Relaxed structures: Pnma Rb2ZnCl4(011) on Aea2 Si2CN4(100)

1 cell of Rb2ZnCl4(011) on 4 of Si2CN4(100), with [100] along [001]; the film is strained by +4.9% and −3.6% in the plane and +0.1% along its normal. The learned potential PET-MAD placed the film on the substrate, for up to three pairs of terminations. DFT then relaxed up to 6 Å on each side of the interface, with the rest of the substrate held and the rest of the film rigid, and the same atoms of each slab alone.

The interface (28 C, 48 Cl, 112 N, 24 Rb, 56 Si and 12 Zn atoms), relaxed in r2SCAN+rVV10:
280
Lattice="-9.6703 0 0 0 -13.9368 0 0 0 50.4" pbc="T T F"
N -5.568 -11.256 7.154
N -0.733 -11.256 7.154
N -7.986 -4.288 7.154
N -3.151 -4.288 7.154
N -7.784 -13.101 7.58
N -2.949 -13.101 7.58
Si -7.058 -11.605 7.648
Si -2.223 -11.605 7.648
N -4.987 -8.512 7.641
N -0.152 -8.512 7.641
C -5.122 -7.334 7.611
C -0.287 -7.334 7.611
N -5.366 -6.132 7.58
N -0.531 -6.132 7.58
Si -9.476 -4.636 7.648
Si -4.641 -4.636 7.648
N -7.405 -1.544 7.641
N -2.57 -1.544 7.641
C -7.54 -0.365 7.611
C -2.705 -0.365 7.611
Si -4.857 -10.147 8.171
Si -0.022 -10.147 8.171
Si -7.274 -3.179 8.171
Si -2.439 -3.179 8.171
N -8.007 -10.44 8.447
N -3.172 -10.44 8.447
N -5.59 -3.472 8.447
N -0.755 -3.472 8.447
N -5.573 -10.196 9.786
N -0.738 -10.196 9.786
N -7.99 -3.227 9.786
N -3.155 -3.227 9.786
Si -7.252 -9.835 9.905
Si -2.417 -9.835 9.905
Si -9.669 -2.866 9.905
Si -4.834 -2.866 9.905
N -7.523 -8.173 10.088
N -2.688 -8.173 10.088
N -5.106 -1.205 10.088
N -0.27 -1.205 10.088
C -7.47 -7.007 10.387
C -2.635 -7.007 10.387
C -5.052 -0.038 10.387
C -0.217 -0.038 10.387
N -5.063 -12.806 10.674
N -0.228 -12.806 10.674
N -7.481 -5.837 10.674
N -2.646 -5.837 10.674
Si -9.666 -11.149 11.013
Si -4.831 -11.149 11.013
Si -7.248 -4.181 11.013
Si -2.413 -4.181 11.013
N -7.998 -10.747 11.173
N -3.163 -10.747 11.173
N -5.581 -3.779 11.173
N -0.746 -3.779 11.173
N -5.572 -10.769 12.524
N -0.737 -10.769 12.524
N -7.989 -3.801 12.524
N -3.154 -3.801 12.524
Si -7.247 -11.121 12.678
Si -2.412 -11.121 12.678
Si -9.665 -4.153 12.678
Si -4.83 -4.153 12.678
N -7.527 -12.741 13.063
N -2.692 -12.741 13.063
N -5.109 -5.772 13.063
N -0.274 -5.772 13.063
C -5.077 -6.968 13.204
C -0.242 -6.968 13.204
C -7.495 0 13.204
C -2.66 0 13.204
N -5.109 -8.164 13.345
N -0.274 -8.164 13.345
N -7.527 -1.196 13.345
N -2.692 -1.196 13.345
Si -9.665 -9.784 13.73
Si -4.83 -9.784 13.73
Si -7.247 -2.816 13.73
Si -2.412 -2.816 13.73
N -7.989 -10.136 13.884
N -3.154 -10.136 13.884
N -5.572 -3.167 13.884
N -0.737 -3.167 13.884
N -5.572 -10.136 15.247
N -0.737 -10.136 15.247
N -7.989 -3.167 15.247
N -3.154 -3.167 15.247
Si -7.247 -9.784 15.402
Si -2.412 -9.784 15.402
Si -9.665 -2.816 15.402
Si -4.83 -2.816 15.402
N -7.527 -8.164 15.786
N -2.692 -8.164 15.786
N -5.109 -1.196 15.786
N -0.274 -1.196 15.786
C -7.495 -6.968 15.927
C -2.66 -6.968 15.927
C -5.077 0 15.927
C -0.242 0 15.927
N -5.109 -12.741 16.069
N -0.274 -12.741 16.069
N -7.527 -5.772 16.069
N -2.692 -5.772 16.069
Si -9.665 -11.121 16.453
Si -4.83 -11.121 16.453
Si -7.247 -4.153 16.453
Si -2.412 -4.153 16.453
N -7.989 -10.769 16.608
N -3.154 -10.769 16.608
N -5.572 -3.801 16.608
N -0.737 -3.801 16.608
N -5.572 -10.769 17.971
N -0.737 -10.769 17.971
N -7.989 -3.801 17.971
N -3.154 -3.801 17.971
Si -7.247 -11.121 18.125
Si -2.412 -11.121 18.125
Si -9.665 -4.153 18.125
Si -4.83 -4.153 18.125
N -7.527 -12.741 18.51
N -2.692 -12.741 18.51
N -5.109 -5.772 18.51
N -0.274 -5.772 18.51
C -5.077 -6.968 18.651
C -0.242 -6.968 18.651
C -7.495 0 18.651
C -2.66 0 18.651
N -5.109 -8.164 18.792
N -0.274 -8.164 18.792
N -7.527 -1.196 18.792
N -2.692 -1.196 18.792
Si -9.665 -9.784 19.177
Si -4.83 -9.784 19.177
Si -7.247 -2.816 19.177
Si -2.412 -2.816 19.177
N -7.989 -10.136 19.331
N -3.154 -10.136 19.331
N -5.572 -3.167 19.331
N -0.737 -3.167 19.331
N -5.583 -10.113 20.691
N -0.742 -10.137 20.698
N -3.153 -3.191 20.694
N -8.005 -3.148 20.687
Si -7.248 -9.688 20.823
Si -2.406 -9.736 20.832
Si -4.811 -2.751 20.818
Si -0.003 -2.76 20.842
N -4.939 -1.077 21.027
N -2.583 -8.069 21.107
N -7.49 -8.026 21.071
N -0.252 -1.099 21.151
C -4.995 -13.858 21.342
C -0.215 -13.865 21.437
C -7.463 -6.867 21.398
C -2.597 -6.91 21.425
N -5.101 -12.698 21.662
N -0.228 -12.697 21.749
N -7.482 -5.708 21.734
N -2.66 -5.753 21.773
Si -4.823 -11.055 21.921
Si -0.004 -11.024 21.977
Si -2.394 -4.08 21.968
Si -7.27 -4.043 21.959
N -3.148 -10.684 22.066
N -8.018 -10.57 22.089
N -0.726 -3.706 22.085
N -5.599 -3.616 22.083
N -4.832 -7.931 23.311
N -6.945 -1.002 23.337
N -5.575 -10.58 23.424
N -0.747 -10.59 23.502
N -3.163 -3.601 23.458
N -8.011 -3.538 23.45
C -7.165 -13.768 23.55
Si -7.233 -10.948 23.58
C -4.955 -6.754 23.579
Si -4.841 -3.932 23.607
Si -2.457 -10.872 23.67
Si -0.015 -3.862 23.685
N -7.471 -12.629 23.772
N -5.036 -5.604 23.92
N -2.653 -12.541 24.129
N -0.178 -5.555 24.089
Si -4.667 -9.368 24.243
C -0.046 -6.746 24.165
C -2.766 -13.735 24.272
N -0.048 -7.958 24.278
Si -7.043 -2.401 24.3
N -2.87 -0.99 24.476
Si -9.548 -9.596 24.626
Si -2.349 -2.606 24.617
N -3.17 -9.82 24.746
N -5.593 -3.044 24.818
N -0.749 -2.887 24.809
N -8.002 -10.193 24.876
Rb -0.004 -13.105 25.634
Rb -2.748 -6.774 25.593
Cl -5.558 -8.639 26.065
Cl -7.814 -1.673 26.128
Zn -7.207 -10.417 26.603
Cl -0.64 -9.88 26.599
Zn -5.748 -3.721 26.616
Cl -3.154 -3.348 26.582
Cl -6.931 -5.611 26.67
Cl -6.124 -12.404 26.791
Cl -2.526 -13.734 27.525
Rb -3.541 -10.62 27.598
Cl -0.454 -6.546 27.641
Rb -0.158 -3.375 27.737
Cl -7.18 -9.776 28.755
Cl -6.099 -3.116 28.813
Cl -3.861 -7.109 29.286
Cl -8.912 -0.098 29.379
Zn -1.484 -13.775 29.492
Zn -1.629 -6.822 29.512
Rb -5.316 -0.103 29.457
Rb -7.47 -6.728 29.563
Cl -2.227 -11.933 30.607
Cl -0.803 -8.508 30.73
Cl -0.999 -4.979 30.735
Cl -2.334 -1.557 30.678
Rb -8.661 -11.132 31.122
Rb -4.167 -4.163 31.121
Rb -3.827 -9.524 31.993
Rb -9.002 -2.556 31.992
Cl -5.71 -12.14 32.469
Cl -7.12 -5.172 32.472
Cl -7.034 -8.697 32.557
Cl -5.794 -1.731 32.561
Zn -6.663 -13.841 33.597
Rb -2.775 -13.766 33.602
Zn -6.166 -6.873 33.596
Rb -0.385 -6.795 33.604
Cl -8.915 -13.686 33.662
Cl -0.918 -10.155 33.652
Cl -3.914 -6.715 33.663
Cl -2.241 -3.192 33.655
Cl -4.079 -10.337 35.642
Cl -8.749 -3.365 35.642
Cl -5.762 -13.856 35.657
Rb -7.608 -10.253 35.705
Zn -1.827 -10.178 35.71
Cl -7.065 -6.893 35.657
Rb -5.222 -3.286 35.704
Zn -1.331 -3.209 35.711
Cl -0.963 -8.353 36.749
Cl -0.879 -11.88 36.838
Cl -2.278 -4.913 36.835
Cl -2.194 -1.383 36.75
Rb -4.167 -7.526 37.313
Rb -8.661 -0.558 37.314
Rb -3.827 -12.888 38.186
Rb -9.002 -5.919 38.185
Cl -7.023 -11.951 38.636
Cl -5.809 -4.982 38.631
Cl -7.075 -8.434 38.899
Cl -5.756 -1.463 38.904
Cl -0.808 -13.656 39.84
Cl -3.915 -10.06 39.813
Rb -0.411 -9.915 39.803
Cl -2.353 -6.685 39.846
Cl -8.91 -3.094 39.819
Rb -2.748 -2.944 39.806
Zn -6.17 -10.262 39.877
Zn -6.654 -3.294 39.88
Rb -7.42 -13.766 41.433
Rb -5.409 -6.803 41.425
Cl -3.732 -13.82 41.873
Cl -9.092 -6.852 41.878
Zn -1.485 -13.482 42.011
Cl -6.863 -10.467 42.003
Zn -1.669 -6.506 42.016
Cl -5.953 -3.508 42
Cl -0.869 -11.396 42.64
Cl -2.277 -4.417 42.643
Rb -3.881 -10.836 43.14
Rb -8.934 -3.87 43.149
Cl -2.934 -7.868 43.292
Cl -0.223 -0.903 43.296

The strained slab of Pnma Rb2ZnCl4(011) alone (48 Cl, 24 Rb and 12 Zn atoms), relaxed in r2SCAN+rVV10:
84
Lattice="-9.6703 0 0 0 -13.9368 0 0 0 30.72" pbc="T T F"
Cl -5.006 -9.172 6.723
Cl -7.743 -2.221 6.728
Rb -8.686 -13.185 6.872
Rb -4.037 -6.207 6.859
Cl -5.672 -12.625 7.35
Cl -7.05 -5.675 7.335
Cl -1.994 -13.567 8.02
Zn -6.28 -10.538 7.991
Cl -1.061 -6.562 8.024
Zn -6.471 -3.59 7.991
Cl -8.53 -10.201 8.131
Cl -4.225 -3.226 8.151
Rb -2.538 -10.254 8.583
Rb -0.558 -3.26 8.593
Zn -1.297 -13.758 10.144
Zn -1.779 -6.785 10.137
Cl -5.609 -10.371 10.167
Rb -7.546 -7.145 10.176
Cl -4.032 -6.994 10.189
Cl -7.162 -3.437 10.162
Rb -5.213 -0.204 10.17
Cl -8.714 -0.033 10.204
Cl -0.883 -8.618 11.111
Cl -2.207 -1.639 11.133
Cl -2.142 -12.061 11.377
Cl -0.945 -5.097 11.39
Rb -8.623 -11.133 11.824
Rb -4.129 -4.165 11.823
Rb -3.789 -9.526 12.695
Rb -8.964 -2.558 12.694
Cl -5.672 -12.142 13.171
Cl -7.082 -5.174 13.174
Cl -6.996 -8.698 13.258
Cl -5.756 -1.733 13.263
Zn -6.625 -13.843 14.298
Rb -2.737 -13.767 14.304
Zn -6.128 -6.875 14.297
Rb -0.347 -6.796 14.306
Cl -8.877 -13.687 14.363
Cl -0.88 -10.157 14.353
Cl -3.877 -6.717 14.364
Cl -2.203 -3.193 14.356
Cl -4.041 -10.339 16.343
Cl -8.711 -3.366 16.344
Cl -5.724 -13.858 16.358
Rb -7.57 -10.255 16.407
Zn -1.789 -10.18 16.411
Cl -7.027 -6.895 16.359
Rb -5.184 -3.288 16.406
Zn -1.293 -3.21 16.413
Cl -0.841 -11.881 17.54
Cl -0.925 -8.355 17.451
Cl -2.24 -4.915 17.537
Cl -2.156 -1.385 17.452
Rb -4.129 -7.528 18.015
Rb -8.623 -0.56 18.016
Rb -3.789 -12.889 18.887
Rb -8.964 -5.921 18.886
Cl -6.985 -11.953 19.338
Cl -5.771 -4.984 19.332
Cl -7.037 -8.436 19.601
Cl -5.718 -1.465 19.606
Cl -0.77 -13.658 20.542
Cl -3.877 -10.062 20.514
Rb -0.373 -9.917 20.505
Cl -2.314 -6.686 20.548
Cl -8.872 -3.096 20.521
Rb -2.71 -2.946 20.507
Zn -6.132 -10.264 20.579
Zn -6.616 -3.296 20.582
Rb -7.382 -13.768 22.135
Rb -5.371 -6.805 22.127
Cl -3.694 -13.822 22.574
Cl -9.055 -6.854 22.58
Zn -1.447 -13.483 22.713
Cl -6.825 -10.469 22.704
Zn -1.631 -6.508 22.717
Cl -5.915 -3.51 22.701
Cl -0.831 -11.398 23.342
Cl -2.239 -4.419 23.344
Rb -3.843 -10.838 23.841
Rb -8.896 -3.872 23.851
Cl -2.897 -7.869 23.994
Cl -0.185 -0.905 23.997

The interface (28 C, 48 Cl, 112 N, 24 Rb, 56 Si and 12 Zn atoms), relaxed in r2SCAN+rVV10:
280
Lattice="-9.6703 0 0 0 -13.9368 0 0 0 51.84" pbc="T T F"
N -5.568 -11.256 6.652
N -0.733 -11.256 6.652
N -7.986 -4.288 6.652
N -3.151 -4.288 6.652
N -7.784 -13.101 7.077
N -2.949 -13.101 7.077
Si -7.058 -11.605 7.146
Si -2.223 -11.605 7.146
N -4.987 -8.512 7.139
N -0.152 -8.512 7.139
C -5.122 -7.334 7.108
C -0.287 -7.334 7.108
N -5.366 -6.132 7.077
N -0.531 -6.132 7.077
Si -9.476 -4.636 7.146
Si -4.641 -4.636 7.146
N -7.405 -1.544 7.139
N -2.57 -1.544 7.139
C -7.54 -0.365 7.108
C -2.705 -0.365 7.108
Si -4.857 -10.147 7.668
Si -0.022 -10.147 7.668
Si -7.274 -3.179 7.668
Si -2.439 -3.179 7.668
N -8.007 -10.44 7.944
N -3.172 -10.44 7.944
N -5.59 -3.472 7.944
N -0.755 -3.472 7.944
N -5.573 -10.196 9.284
N -0.738 -10.196 9.284
N -7.99 -3.227 9.284
N -3.155 -3.227 9.284
Si -7.252 -9.835 9.403
Si -2.417 -9.835 9.403
Si -9.669 -2.866 9.403
Si -4.834 -2.866 9.403
N -7.523 -8.173 9.586
N -2.688 -8.173 9.586
N -5.106 -1.205 9.586
N -0.27 -1.205 9.586
C -7.47 -7.007 9.885
C -2.635 -7.007 9.885
C -5.052 -0.038 9.885
C -0.217 -0.038 9.885
N -5.063 -12.806 10.172
N -0.228 -12.806 10.172
N -7.481 -5.837 10.172
N -2.646 -5.837 10.172
Si -9.666 -11.149 10.511
Si -4.831 -11.149 10.511
Si -7.248 -4.181 10.511
Si -2.413 -4.181 10.511
N -7.998 -10.747 10.671
N -3.163 -10.747 10.671
N -5.581 -3.779 10.671
N -0.746 -3.779 10.671
N -5.572 -10.769 12.022
N -0.737 -10.769 12.022
N -7.989 -3.801 12.022
N -3.154 -3.801 12.022
Si -7.247 -11.121 12.176
Si -2.412 -11.121 12.176
Si -9.665 -4.153 12.176
Si -4.83 -4.153 12.176
N -7.527 -12.741 12.561
N -2.692 -12.741 12.561
N -5.109 -5.772 12.561
N -0.274 -5.772 12.561
C -5.077 -6.968 12.702
C -0.242 -6.968 12.702
C -7.495 0 12.702
C -2.66 0 12.702
N -5.109 -8.164 12.843
N -0.274 -8.164 12.843
N -7.527 -1.196 12.843
N -2.692 -1.196 12.843
Si -9.665 -9.784 13.228
Si -4.83 -9.784 13.228
Si -7.247 -2.816 13.228
Si -2.412 -2.816 13.228
N -7.989 -10.136 13.382
N -3.154 -10.136 13.382
N -5.572 -3.167 13.382
N -0.737 -3.167 13.382
N -5.572 -10.136 14.745
N -0.737 -10.136 14.745
N -7.989 -3.167 14.745
N -3.154 -3.167 14.745
Si -7.247 -9.784 14.9
Si -2.412 -9.784 14.9
Si -9.665 -2.816 14.9
Si -4.83 -2.816 14.9
N -7.527 -8.164 15.284
N -2.692 -8.164 15.284
N -5.109 -1.196 15.284
N -0.274 -1.196 15.284
C -7.495 -6.968 15.425
C -2.66 -6.968 15.425
C -5.077 0 15.425
C -0.242 0 15.425
N -5.109 -12.741 15.567
N -0.274 -12.741 15.567
N -7.527 -5.772 15.567
N -2.692 -5.772 15.567
Si -9.665 -11.121 15.951
Si -4.83 -11.121 15.951
Si -7.247 -4.153 15.951
Si -2.412 -4.153 15.951
N -7.989 -10.769 16.105
N -3.154 -10.769 16.105
N -5.572 -3.801 16.105
N -0.737 -3.801 16.105
N -5.572 -10.769 17.469
N -0.737 -10.769 17.469
N -7.989 -3.801 17.469
N -3.154 -3.801 17.469
Si -7.247 -11.121 17.623
Si -2.412 -11.121 17.623
Si -9.665 -4.153 17.623
Si -4.83 -4.153 17.623
N -7.527 -12.741 18.008
N -2.692 -12.741 18.008
N -5.109 -5.772 18.008
N -0.274 -5.772 18.008
C -5.077 -6.968 18.149
C -0.242 -6.968 18.149
C -7.495 0 18.149
C -2.66 0 18.149
N -5.109 -8.164 18.29
N -0.274 -8.164 18.29
N -7.527 -1.196 18.29
N -2.692 -1.196 18.29
Si -9.665 -9.784 18.674
Si -4.83 -9.784 18.674
Si -7.247 -2.816 18.674
Si -2.412 -2.816 18.674
N -7.989 -10.136 18.829
N -3.154 -10.136 18.829
N -5.572 -3.167 18.829
N -0.737 -3.167 18.829
N -0.75 -10.17 20.168
N -5.582 -10.133 20.183
N -7.987 -3.183 20.193
N -3.151 -3.189 20.194
Si -7.243 -9.723 20.329
Si -9.666 -2.831 20.346
Si -4.817 -2.764 20.344
Si -2.427 -9.8 20.355
N -5.021 -1.1 20.647
N -2.658 -8.156 20.735
N -7.497 -8.072 20.666
N -0.283 -1.197 20.718
C -0.2 -0.015 20.916
C -5.102 -13.877 20.965
C -2.656 -6.973 20.965
C -7.467 -6.901 20.96
N -0.174 -12.765 21.124
N -2.707 -5.792 21.212
N -5.233 -12.719 21.294
N -7.497 -5.736 21.271
Si -9.638 -11.119 21.374
Si -2.407 -4.135 21.446
Si -4.882 -11.056 21.468
N -3.182 -10.794 21.541
Si -7.232 -4.068 21.476
N -7.989 -10.674 21.555
N -0.712 -3.822 21.555
N -5.564 -3.685 21.601
N -0.769 -10.6 22.832
N -5.612 -10.451 22.93
N -3.155 -3.633 22.935
N -7.963 -3.532 22.963
Si -2.436 -11.006 23.112
Si -7.304 -10.735 23.172
Si -4.847 -3.905 23.181
Si -9.653 -3.837 23.151
N -7.388 -0.792 23.343
C -7.435 -13.532 23.544
N -2.452 -12.706 23.463
Si -9.606 -9.35 23.587
C -2.675 -13.847 23.741
N -7.543 -12.348 23.749
C -0.379 -6.665 23.707
N -5.11 -5.524 23.658
N -0.155 -5.496 23.703
N -0.667 -7.863 23.767
C -4.985 -6.715 23.803
Si -7.138 -2.362 23.927
N -4.917 -7.906 23.996
Si -2.283 -2.641 24.021
N -8.111 -9.608 24.147
Si -4.621 -9.574 24.052
N -2.913 -1.06 24.09
N -0.668 -2.737 24.163
N -3.092 -10.086 24.3
N -5.562 -2.813 24.282
Cl -5.646 -10.107 25.904
Cl -2.92 -3.445 25.985
Cl -7.901 -2.164 25.957
Zn -4.946 -2.078 25.98
Cl -4.512 -13.838 26.616
Rb -1.108 -0.842 26.556
Rb -8.609 -8.322 26.745
Cl -2.578 -8.197 27.325
Cl -5.943 -6.614 27.328
Zn -4.78 -8.517 27.373
Cl -5.218 -2.775 28.231
Rb -2.695 -11.294 28.256
Rb -7.917 -4.253 28.49
Rb -6.894 -13.093 28.798
Rb -3.204 -5.467 28.906
Cl -5.505 -9.993 28.96
Cl -1.195 -2.929 29.339
Cl -9.311 -10.07 29.423
Cl -0.523 -13.414 29.682
Cl -0.09 -6.5 29.838
Zn -0.68 -8.521 30.709
Zn -0.169 -1.459 30.729
Cl -5.895 -5.406 30.82
Cl -4.423 -12.637 30.863
Cl -7.628 -1.864 30.95
Cl -2.838 -8.906 31.106
Rb -4.149 -2.016 31.175
Rb -6.574 -8.772 31.421
Cl -7.723 -12.059 32.799
Cl -9.405 -8.54 32.814
Cl -2.722 -5.094 32.8
Cl -1.039 -1.566 32.815
Zn -5.47 -12.217 32.867
Rb -1.581 -12.143 32.863
Zn -4.974 -5.25 32.868
Rb -8.865 -5.173 32.862
Cl -5.837 -7.076 33.908
Cl -4.606 -0.106 33.906
Cl -4.522 -10.516 33.995
Cl -5.922 -3.546 33.993
Rb -2.634 -7.901 34.472
Rb -7.81 -0.933 34.471
Rb -7.47 -9.508 35.343
Rb -2.976 -2.54 35.342
Cl -1.093 -13.86 35.822
Cl -9.353 -6.893 35.819
Cl -1.007 -10.336 35.907
Cl -9.437 -3.365 35.911
Zn -0.139 -12.159 36.945
Zn -0.636 -5.191 36.946
Cl -7.558 -12.318 37.012
Rb -4.029 -12.238 36.954
Cl -4.561 -8.877 37.001
Rb -6.419 -5.267 36.952
Cl -2.888 -5.347 37.011
Cl -5.885 -1.904 37.004
Cl -7.681 -8.659 38.892
Cl -2.76 -1.7 38.891
Cl -1.051 -12.076 38.982
Rb -1.544 -8.74 39.029
Cl -9.393 -5.114 38.982
Rb -8.904 -1.773 39.027
Zn -5.436 -8.859 39.081
Zn -5.006 -1.893 39.082
Cl -4.717 -10.728 40.15
Cl -5.734 -3.76 40.148
Cl -4.554 -7.16 40.303
Cl -5.887 -0.19 40.301
Rb -7.96 -11.456 40.735
Rb -2.484 -4.491 40.733
Rb -2.813 -13.29 41.343
Rb -7.63 -6.32 41.354
Cl -1.047 -7.149 41.899
Cl -9.397 -0.177 41.901
Cl -1.248 -10.573 42.01
Cl -9.198 -3.605 42.008
Rb -3.863 -8.908 43.029
Rb -6.586 -1.931 43.024
Cl -7.696 -9.059 43.094
Cl -2.75 -2.085 43.082
Zn -0.288 -8.887 43.258
Zn -0.489 -1.919 43.259
Cl -1.417 -8.764 45.149
Cl -9.026 -1.801 45.15

The strained slab of Pnma Rb2ZnCl4(011) alone (48 Cl, 24 Rb and 12 Zn atoms), relaxed in r2SCAN+rVV10:
84
Lattice="-9.6703 0 0 0 -13.9368 0 0 0 33.6" pbc="T T F"
Cl -6.195 -8.708 6.575
Cl -4.21 -1.738 6.577
Zn -5.094 -8.545 8.464
Zn -5.312 -1.577 8.465
Rb -8.664 -8.543 8.665
Cl -2.832 -8.369 8.661
Rb -1.743 -1.58 8.67
Cl -7.573 -1.402 8.665
Cl -4.35 -13.82 9.707
Cl -6.056 -6.851 9.705
Cl -5.859 -10.279 9.839
Cl -4.545 -3.312 9.84
Rb -2.779 -11.107 10.355
Rb -7.625 -4.138 10.362
Rb -7.295 -12.938 10.982
Rb -3.109 -5.972 10.981
Cl -9.379 -10.28 11.405
Cl -1.025 -3.312 11.411
Cl -0.88 -13.674 11.553
Cl -9.526 -6.706 11.554
Zn -0.586 -8.571 12.622
Zn -0.148 -1.6 12.622
Cl -4.529 -12.31 12.728
Rb -6.359 -8.704 12.698
Cl -5.875 -5.345 12.729
Rb -4.049 -1.734 12.7
Cl -2.83 -8.768 12.822
Cl -7.573 -1.796 12.824
Cl -7.702 -12.078 14.691
Cl -9.385 -8.559 14.705
Cl -2.702 -5.114 14.691
Cl -1.018 -1.586 14.706
Zn -5.45 -12.237 14.759
Rb -1.561 -12.163 14.754
Zn -4.954 -5.27 14.76
Rb -8.845 -5.193 14.753
Cl -5.817 -7.096 15.799
Cl -4.586 -0.126 15.798
Cl -4.502 -10.536 15.887
Cl -5.902 -3.566 15.884
Rb -2.614 -7.92 16.363
Rb -7.79 -0.953 16.362
Rb -7.45 -9.528 17.235
Rb -2.955 -2.559 17.233
Cl -1.073 -13.88 17.713
Cl -9.333 -6.912 17.71
Cl -0.987 -10.355 17.798
Cl -9.417 -3.385 17.802
Rb -4.009 -12.258 18.845
Zn -0.119 -12.179 18.837
Rb -6.399 -5.287 18.843
Zn -0.616 -5.211 18.838
Cl -7.538 -12.337 18.904
Cl -4.541 -8.897 18.893
Cl -2.868 -5.367 18.903
Cl -5.864 -1.924 18.896
Cl -7.661 -8.679 20.784
Cl -2.74 -1.719 20.782
Cl -1.03 -12.096 20.874
Rb -1.523 -8.76 20.921
Cl -9.373 -5.133 20.874
Rb -8.884 -1.793 20.919
Zn -5.415 -8.878 20.973
Zn -4.986 -1.913 20.974
Cl -4.697 -10.747 22.041
Cl -5.714 -3.78 22.039
Cl -4.534 -7.18 22.195
Cl -5.867 -0.21 22.192
Rb -7.94 -11.476 22.627
Rb -2.464 -4.511 22.624
Rb -2.793 -13.31 23.235
Rb -7.61 -6.34 23.245
Cl -1.027 -7.168 23.79
Cl -9.377 -0.197 23.793
Cl -1.228 -10.593 23.901
Cl -9.178 -3.624 23.9
Rb -3.843 -8.928 24.92
Rb -6.566 -1.951 24.916
Cl -7.676 -9.078 24.986
Cl -2.73 -2.104 24.974
Zn -0.268 -8.907 25.149
Zn -0.469 -1.938 25.15
Cl -1.397 -8.784 27.041
Cl -9.006 -1.82 27.041
